Relaxed structures: TiN(001) on Al-ended Nb2AlC(0001) (211 MAX structure)

The metal film is strained to fit the substrate, and the learned potential PET-MAD placed it. DFT then relaxed the substrate's upper half and the film's two nearest planes, with the rest of the film rigid.

The substrate's slab alone (24 Al, 24 C and 48 Nb atoms), relaxed in r2SCAN+rVV10:
96
Lattice="4.6484 8.0513 0 -10.8464 2.6838 0 0 0 31.3925" pbc="T T F"
Nb -6.196 1.791 5.5
Nb -3.098 1.791 5.5
Nb 0.001 1.791 5.5
Nb -7.746 4.475 5.5
Nb -4.647 4.475 5.5
Nb -1.548 4.475 5.5
Nb 1.551 4.475 5.5
Nb -6.197 7.158 5.5
Nb -3.098 7.158 5.5
Nb 0.001 7.158 5.5
Nb 3.1 7.159 5.5
Nb -4.647 9.842 5.5
C 0.001 0.002 6.677
C -7.746 2.686 6.677
C -4.647 2.686 6.677
C -1.548 2.686 6.677
C 1.55 2.686 6.677
C -6.197 5.369 6.677
C -3.098 5.369 6.677
C 0.001 5.369 6.677
C 3.1 5.369 6.677
C -4.647 8.053 6.677
C -1.549 8.053 6.677
C 1.55 8.053 6.677
Nb -1.549 0.896 7.939
Nb -9.297 3.58 7.939
Nb -6.198 3.58 7.939
Nb -3.099 3.58 7.939
Nb 0 3.58 7.939
Nb -7.747 6.264 7.939
Nb -4.648 6.264 7.939
Nb -1.549 6.264 7.939
Nb 1.55 6.264 7.939
Nb -6.198 8.948 7.939
Nb -3.099 8.948 7.939
Nb 0 8.948 7.939
Al -6.198 1.789 10.19
Al -3.099 1.789 10.19
Al 0 1.789 10.19
Al -7.747 4.473 10.19
Al -4.648 4.473 10.19
Al -1.549 4.473 10.19
Al 1.549 4.473 10.19
Al -6.198 7.157 10.19
Al -3.099 7.157 10.19
Al 0 7.157 10.19
Al 3.099 7.157 10.19
Al -4.648 9.841 10.19
Nb -1.55 0.894 12.422
Nb -9.294 3.579 12.418
Nb -6.197 3.58 12.417
Nb -3.097 3.578 12.419
Nb 0.001 3.582 12.419
Nb -7.744 6.263 12.421
Nb -4.647 6.262 12.419
Nb -1.546 6.262 12.421
Nb 1.552 6.263 12.424
Nb -6.198 8.945 12.42
Nb -3.098 8.945 12.416
Nb 0.004 8.946 12.42
C -7.751 2.687 13.661
C -4.647 2.684 13.662
C -1.552 2.686 13.667
C -9.292 5.369 13.661
C -6.198 5.367 13.668
C -3.099 5.368 13.665
C -0.002 5.371 13.67
C 3.1 5.37 13.67
C -4.649 8.05 13.662
C 4.647 8.049 13.663
C -1.548 8.051 13.663
C 1.55 8.053 13.672
Nb -6.204 1.793 14.897
Nb -3.104 1.791 14.926
Nb 0.003 1.791 14.897
Nb -7.748 4.472 14.921
Nb -4.648 4.472 14.908
Nb -1.553 4.474 14.919
Nb 1.547 4.471 14.909
Nb -6.198 7.157 14.916
Nb -3.099 7.158 14.908
Nb 0 7.16 14.921
Nb 3.097 7.161 14.924
Nb -4.651 9.837 14.909
Al -1.505 0.933 17.111
Al -9.321 3.545 17.113
Al -6.195 3.57 17.133
Al -3.128 3.594 17.134
Al -0.01 3.557 17.112
Al -4.628 6.244 17.122
Al 1.551 6.237 17.123
Al -7.748 6.286 17.123
Al -1.537 6.293 17.128
Al -3.076 8.94 17.111
Al -6.21 8.955 17.127
Al -0.074 9.001 17.136

The substrate's slab alone (24 Al, 24 C and 48 Nb atoms), relaxed in r2SCAN+rVV10:
96
Lattice="4.6484 8.0513 0 -10.8464 2.6838 0 0 0 31.3925" pbc="T T F"
Nb -6.196 1.791 5.5
Nb -3.098 1.791 5.5
Nb 0.001 1.791 5.5
Nb -7.746 4.475 5.5
Nb -4.647 4.475 5.5
Nb -1.548 4.475 5.5
Nb 1.551 4.475 5.5
Nb -6.197 7.158 5.5
Nb -3.098 7.158 5.5
Nb 0.001 7.158 5.5
Nb 3.1 7.159 5.5
Nb -4.647 9.842 5.5
C 0.001 0.002 6.677
C -7.746 2.686 6.677
C -4.647 2.686 6.677
C -1.548 2.686 6.677
C 1.55 2.686 6.677
C -6.197 5.369 6.677
C -3.098 5.369 6.677
C 0.001 5.369 6.677
C 3.1 5.369 6.677
C -4.647 8.053 6.677
C -1.549 8.053 6.677
C 1.55 8.053 6.677
Nb -1.549 0.896 7.939
Nb -9.297 3.58 7.939
Nb -6.198 3.58 7.939
Nb -3.099 3.58 7.939
Nb 0 3.58 7.939
Nb -7.747 6.264 7.939
Nb -4.648 6.264 7.939
Nb -1.549 6.264 7.939
Nb 1.55 6.264 7.939
Nb -6.198 8.948 7.939
Nb -3.099 8.948 7.939
Nb 0 8.948 7.939
Al -6.198 1.789 10.19
Al -3.099 1.789 10.19
Al 0 1.789 10.19
Al -7.747 4.473 10.19
Al -4.648 4.473 10.19
Al -1.549 4.473 10.19
Al 1.549 4.473 10.19
Al -6.198 7.157 10.19
Al -3.099 7.157 10.19
Al 0 7.157 10.19
Al 3.099 7.157 10.19
Al -4.648 9.841 10.19
Nb -1.549 0.895 12.423
Nb -9.297 3.578 12.423
Nb -6.198 3.578 12.423
Nb -3.099 3.578 12.423
Nb 0 3.578 12.423
Nb -7.747 6.262 12.423
Nb -4.648 6.262 12.423
Nb -1.55 6.262 12.423
Nb 1.549 6.262 12.423
Nb -6.198 8.946 12.423
Nb -3.099 8.946 12.423
Nb 0 8.946 12.423
C -10.845 2.683 13.669
C -7.746 2.683 13.669
C -4.647 2.683 13.669
C -1.548 2.683 13.669
C -9.296 5.367 13.669
C -6.197 5.367 13.669
C -3.098 5.367 13.669
C 0.001 5.367 13.669
C -7.746 8.051 13.669
C -4.647 8.051 13.669
C -1.548 8.051 13.669
C 1.551 8.051 13.669
Nb -6.195 1.788 14.922
Nb -3.096 1.788 14.922
Nb 0.003 1.788 14.922
Nb -7.745 4.472 14.922
Nb -4.646 4.472 14.922
Nb -1.547 4.472 14.922
Nb 1.552 4.472 14.922
Nb -6.195 7.156 14.922
Nb -3.096 7.156 14.922
Nb 0.003 7.156 14.922
Nb 3.102 7.156 14.922
Nb -4.646 9.839 14.922
Al -1.549 0.894 17.129
Al -9.297 3.578 17.129
Al -6.198 3.578 17.129
Al -3.099 3.578 17.129
Al 0 3.578 17.129
Al -7.747 6.262 17.129
Al -4.648 6.262 17.129
Al -1.549 6.262 17.129
Al 1.55 6.262 17.129
Al -6.198 8.946 17.129
Al -3.099 8.946 17.129
Al 0 8.946 17.129

The strained film alone (44 N and 44 Ti atoms), relaxed in r2SCAN+rVV10:
88
Lattice="4.6484 8.0513 0 -10.8464 2.6838 0 0 0 31.3925" pbc="T T F"
N -1.078 1.352 19.396
N -5.444 1.596 19.396
N 1.176 3.304 19.396
N -3.191 3.548 19.396
N -7.557 3.792 19.396
N -0.937 5.499 19.396
N -5.303 5.743 19.396
N 1.317 7.451 19.396
N -3.05 7.695 19.396
N -7.416 7.939 19.396
N -5.163 9.891 19.396
Ti -3.261 1.474 19.55
Ti -1.007 3.426 19.55
Ti -5.374 3.669 19.55
Ti -9.74 3.913 19.55
Ti 1.247 5.377 19.55
Ti -3.12 5.621 19.55
Ti -7.487 5.865 19.55
Ti 3.501 7.329 19.55
Ti -0.866 7.573 19.55
Ti -5.233 7.817 19.55
Ti -2.979 9.769 19.55
N -3.261 1.474 21.533
N -1.007 3.426 21.533
N -5.374 3.67 21.533
N -9.74 3.914 21.533
N 1.247 5.377 21.533
N -3.12 5.621 21.533
N -7.487 5.865 21.533
N 3.501 7.329 21.533
N -0.866 7.573 21.533
N -5.233 7.817 21.533
N -2.979 9.769 21.533
Ti -1.077 1.352 21.552
Ti -5.444 1.596 21.552
Ti 1.176 3.304 21.552
Ti -3.19 3.548 21.552
Ti -7.557 3.792 21.552
Ti -0.937 5.5 21.552
Ti -5.303 5.744 21.552
Ti 1.317 7.451 21.552
Ti -3.049 7.695 21.552
Ti -7.416 7.939 21.552
Ti -5.162 9.891 21.552
N -1.078 1.352 23.652
Ti -3.262 1.474 23.652
N -5.445 1.596 23.652
N 1.175 3.304 23.652
Ti -1.008 3.426 23.652
N -3.191 3.547 23.652
Ti -5.375 3.669 23.652
N -7.558 3.791 23.652
Ti -9.742 3.913 23.652
Ti 1.246 5.377 23.652
N -0.938 5.499 23.652
Ti -3.121 5.621 23.652
N -5.304 5.743 23.652
Ti -7.488 5.865 23.652
Ti 3.5 7.329 23.652
N 1.316 7.451 23.652
Ti -0.867 7.573 23.652
N -3.051 7.695 23.652
Ti -5.234 7.817 23.652
N -7.417 7.939 23.652
Ti -2.98 9.769 23.652
N -5.164 9.891 23.652
Ti -1.078 1.352 25.765
N -3.262 1.474 25.765
Ti -5.445 1.596 25.765
Ti 1.175 3.304 25.765
N -1.008 3.426 25.765
Ti -3.191 3.547 25.765
N -5.375 3.669 25.765
Ti -7.558 3.791 25.765
N -9.742 3.913 25.765
N 1.246 5.377 25.765
Ti -0.938 5.499 25.765
N -3.121 5.621 25.765
Ti -5.304 5.743 25.765
N -7.488 5.865 25.765
N 3.5 7.329 25.765
Ti 1.316 7.451 25.765
N -0.867 7.573 25.765
Ti -3.051 7.695 25.765
N -5.234 7.817 25.765
Ti -7.417 7.939 25.765
N -2.98 9.769 25.765
Ti -5.164 9.891 25.765
